Relaxed structures: ZrS2 on GeS

In the stack, the two sheets are strained by up to about 3% to share a cell.

The stack (Ge16S40Zr12), relaxed in r2SCAN+rVV10:
68
Lattice="7.213 0 0 3.6065 18.7597 0 0 0 22.6828" pbc="T T F"
Ge 1.808 1.977 7.022
Ge 5.415 1.977 7.022
Ge 1.807 6.67 6.989
Ge 5.413 6.67 6.989
Ge 5.417 11.361 7.032
Ge 9.023 11.361 7.031
Ge 5.418 16.047 7.023
Ge 9.024 16.047 7.023
S 3.61 0.38 7.315
S 7.217 0.38 7.315
S 3.61 5.065 7.262
S 7.216 5.065 7.262
S 3.612 9.757 7.313
S 7.218 9.757 7.313
S 3.614 14.444 7.313
S 7.22 14.444 7.313
S 1.798 2.725 9.321
S 5.405 2.725 9.321
S 1.802 7.381 9.279
S 5.409 7.381 9.279
S 5.42 12.09 9.33
S 9.027 12.09 9.329
S 5.419 16.777 9.318
S 9.026 16.777 9.318
Ge 3.602 4.338 9.56
Ge 7.209 4.338 9.56
Ge 3.609 8.987 9.593
Ge 7.215 8.987 9.593
Ge 3.618 13.705 9.611
Ge 7.224 13.705 9.61
Ge 3.617 18.384 9.614
Ge 7.223 18.384 9.614
S 2.104 1.213 12.758
S 5.71 1.213 12.758
S 3.918 4.337 12.779
S 7.525 4.337 12.779
S 2.115 7.465 12.765
S 5.721 7.465 12.765
S 3.91 10.6 12.761
S 7.516 10.6 12.761
S 5.713 13.716 12.762
S 9.319 13.716 12.762
S 3.908 16.838 12.755
S 7.515 16.838 12.755
Zr 0.304 0.173 14.235
Zr 3.91 0.173 14.235
Zr 2.115 3.292 14.247
Zr 5.722 3.292 14.247
Zr 3.915 6.426 14.25
Zr 7.521 6.426 14.25
Zr 2.108 9.555 14.236
Zr 5.714 9.555 14.236
Zr 3.913 12.677 14.243
Zr 7.519 12.677 14.243
Zr 5.711 15.804 14.237
Zr 9.317 15.804 14.237
S 3.915 2.24 15.721
S 7.521 2.24 15.721
S 2.114 5.379 15.717
S 5.721 5.379 15.717
S 3.913 8.513 15.712
S 7.519 8.513 15.712
S 5.717 11.634 15.714
S 9.323 11.634 15.714
S 3.908 14.761 15.711
S 7.514 14.76 15.71
S 5.712 17.884 15.706
S 9.318 17.884 15.706
